Relaxed surfaces of Bi2Cd7Mg16Te23 (P1)

Miller indices refer to the conventional cell with roughly a = 9.1 Å, b = 13.7 Å, c = 12.9 Å, alpha = 90.0°, beta = 90.0°, gamma = 90.0°. A slab's termination, or an adsorbate's site, needn't be the most stable one. Unless it was free, the lattice is the bulk crystal's, which may come from another functional.

A (010) slab (2 Bi, 7 Cd, 16 Mg and 23 Te atoms), relaxed in r2SCAN with the first 16 atoms held:
48
Lattice="9.2291 0 0 -0.0018 13.0363 0 0 0 26.055" pbc="T T F"
Cd 4.611 0.02 11.888
Te 2.249 1.602 11.9
Te 6.976 1.595 11.871
Mg 4.624 6.485 11.884
Cd 9.225 6.531 11.864
Te 2.342 8.15 11.896
Te 6.891 8.17 11.923
Mg 0 13.009 11.982
Mg 2.316 3.256 14.166
Cd 6.916 3.268 14.176
Te 0.03 4.888 14.209
Te 4.586 4.884 14.21
Cd 2.311 9.776 14.207
Mg 6.91 9.773 14.201
Te 4.638 11.419 14.229
Te 9.194 11.392 14.24
Te 2.301 8.405 7.099
Te 6.915 8.403 7.108
Bi -0.003 12.64 7.176
Te 2.157 1.572 7.285
Te 7.068 1.569 7.278
Mg 9.224 7.112 7.784
Cd 4.606 6.9 7.874
Mg 4.613 0.448 7.963
Te 9.225 4.941 9.506
Mg 2.35 9.659 9.531
Mg 6.867 9.652 9.542
Mg 2.218 3.261 9.607
Mg 6.998 3.271 9.593
Bi 4.606 4.703 9.593
Te 4.61 11.333 9.628
Te 9.223 11.284 9.766
Te 2.303 1.57 16.405
Te 6.91 8.075 16.42
Te 6.92 1.567 16.477
Te 2.31 8.071 16.491
Mg 4.614 6.452 16.569
Mg 9.222 6.479 16.558
Mg -0.002 13.007 16.582
Mg 4.606 13.009 16.576
Cd 2.304 3.731 18.179
Mg 6.916 3.694 18.211
Mg 2.305 10.209 18.213
Cd 6.915 10.245 18.183
Te 4.636 5.01 18.938
Te 9.199 5.019 18.915
Te 0.021 11.53 18.926
Te 4.584 11.536 18.925

A (010) slab (2 Bi, 7 Cd, 16 Mg and 23 Te atoms), relaxed in r2SCAN with the first 16 atoms held:
48
Lattice="9.2291 0 0 -0.0018 13.0363 0 0 0 26.153" pbc="T T F"
Te 0.028 11.312 11.646
Mg 6.898 3.347 11.825
Cd 2.324 3.374 11.79
Te 4.642 4.973 11.856
Te 9.193 4.951 11.889
Mg 2.374 9.732 11.86
Cd 6.848 9.717 11.862
Te 4.588 11.459 11.866
Te 2.39 1.729 14.193
Te 6.797 1.754 14.181
Mg 0.007 6.568 14.208
Te 2.282 8.206 14.171
Te 6.932 8.174 14.206
Mg 4.605 13 14.201
Bi 9.21 12.965 14.173
Cd 4.592 6.443 14.371
Te 0.025 5.04 7.143
Te 4.59 5.029 7.083
Te 9.201 11.547 7.07
Te 4.635 11.572 7.141
Mg 2.315 3.711 7.809
Mg 6.92 10.237 7.824
Cd 6.914 3.75 7.85
Cd 2.301 10.269 7.859
Mg 9.224 0.024 9.387
Mg 0.001 6.49 9.513
Mg 4.611 6.464 9.464
Te 6.91 8.088 9.53
Mg 4.617 13.021 9.502
Te 2.309 1.594 9.562
Te 6.921 1.598 9.642
Te 2.317 8.089 9.605
Te 9.222 4.889 16.442
Te 4.611 11.373 16.43
Bi 4.602 4.746 16.602
Mg 2.377 9.659 16.583
Mg 6.85 9.674 16.595
Mg 2.262 3.281 16.7
Mg 6.946 3.285 16.691
Te 0.003 11.218 16.68
Cd 4.61 0.508 18.229
Cd 9.224 7.052 18.243
Mg 4.608 6.913 18.317
Mg 9.225 0.343 18.396
Te 2.25 1.703 19.004
Te 6.97 1.707 18.995
Te 2.332 8.338 18.99
Te 6.887 8.336 18.994

A (100) slab (4 Bi, 14 Cd, 32 Mg and 46 Te atoms), relaxed in r2SCAN with the first 48 atoms held:
96
Lattice="13.0363 0 0 -0.0276 13.8763 0 0 0 30.6989" pbc="T T F"
Te 4.883 1.179 11.85
Te 11.419 1.198 11.904
Mg 6.488 3.449 11.873
Mg 0.016 3.468 11.881
Te 4.945 5.761 11.907
Te 11.431 5.771 11.855
Mg 12.972 8.106 11.871
Cd 6.415 8.277 11.857
Te 11.37 10.392 11.882
Bi 4.77 10.518 11.858
Cd -0.008 12.734 11.875
Mg 6.457 12.73 11.889
Cd 9.689 5.767 14.114
Te 1.725 8.087 14.063
Mg 9.678 10.441 14.132
Cd 3.267 1.146 14.18
Mg 9.772 1.171 14.175
Te 8.097 3.421 14.174
Te 1.626 3.503 14.179
Mg 3.318 5.731 14.163
Te 8.145 8.112 14.198
Mg 3.301 10.49 14.186
Te 1.566 12.717 14.24
Te 8.142 12.77 14.156
Te 4.886 1.179 16.523
Te 11.391 1.21 16.46
Mg 0.069 3.4 16.489
Mg 6.506 3.469 16.491
Te 11.283 5.552 16.524
Te 4.922 5.795 16.459
Mg 6.54 8.114 16.501
Bi 12.936 8.079 16.477
Te 4.875 10.374 16.483
Te 11.218 10.626 16.502
Cd 6.502 12.71 16.49
Mg 12.98 12.829 16.495
Te 1.573 12.747 18.743
Mg 3.254 1.136 18.809
Cd 9.775 1.178 18.806
Te 1.62 3.435 18.807
Te 8.098 3.486 18.806
Cd 3.344 5.696 18.819
Te 8.176 8.077 18.777
Mg 3.284 10.501 18.767
Te 8.121 12.743 18.837
Mg 9.702 5.766 18.87
Te 1.7 8.1 18.884
Mg 9.672 10.427 18.865
Te 11.274 1.193 7.045
Te 4.706 10.398 7.007
Te 4.75 5.812 7.107
Bi 0.179 8.089 7.142
Te 4.758 1.182 7.164
Te 11.349 5.841 7.21
Te 11.337 10.328 7.224
Mg 12.631 3.427 7.83
Mg 12.556 12.796 7.82
Mg 6.035 3.497 7.852
Mg 5.99 8.143 7.876
Cd 6.007 12.694 7.895
Mg 3.299 1.16 9.53
Cd 9.843 1.176 9.509
Te 8.174 8.074 9.532
Mg 3.357 10.505 9.454
Te 1.622 12.751 9.528
Te 1.655 3.464 9.607
Te 8.18 3.518 9.58
Cd 3.376 5.764 9.56
Mg 9.784 5.827 9.598
Te 1.663 8.156 9.65
Mg 9.756 10.348 9.601
Te 8.215 12.697 9.607
Te 4.913 1.173 21.046
Te 11.472 5.768 21
Te 11.402 10.381 21.037
Te 11.484 1.184 21.056
Te 4.951 5.776 21.125
Bi 4.819 10.524 21.087
Mg 0.049 3.476 21.19
Mg 6.517 3.46 21.2
Mg 13.013 8.097 21.24
Cd 0.049 12.701 21.203
Mg 6.51 12.731 21.244
Cd 6.469 8.275 21.253
Cd 2.754 1.119 22.835
Mg 9.388 1.16 22.837
Mg 2.79 5.801 22.839
Cd 9.323 5.786 22.818
Mg 2.768 10.388 22.923
Mg 9.305 10.409 22.853
Te 8.043 3.436 23.512
Te 1.492 3.493 23.536
Te 8.096 12.749 23.537
Te 1.428 8.054 23.562
Te 8.078 8.095 23.611
Te 1.398 12.705 23.646
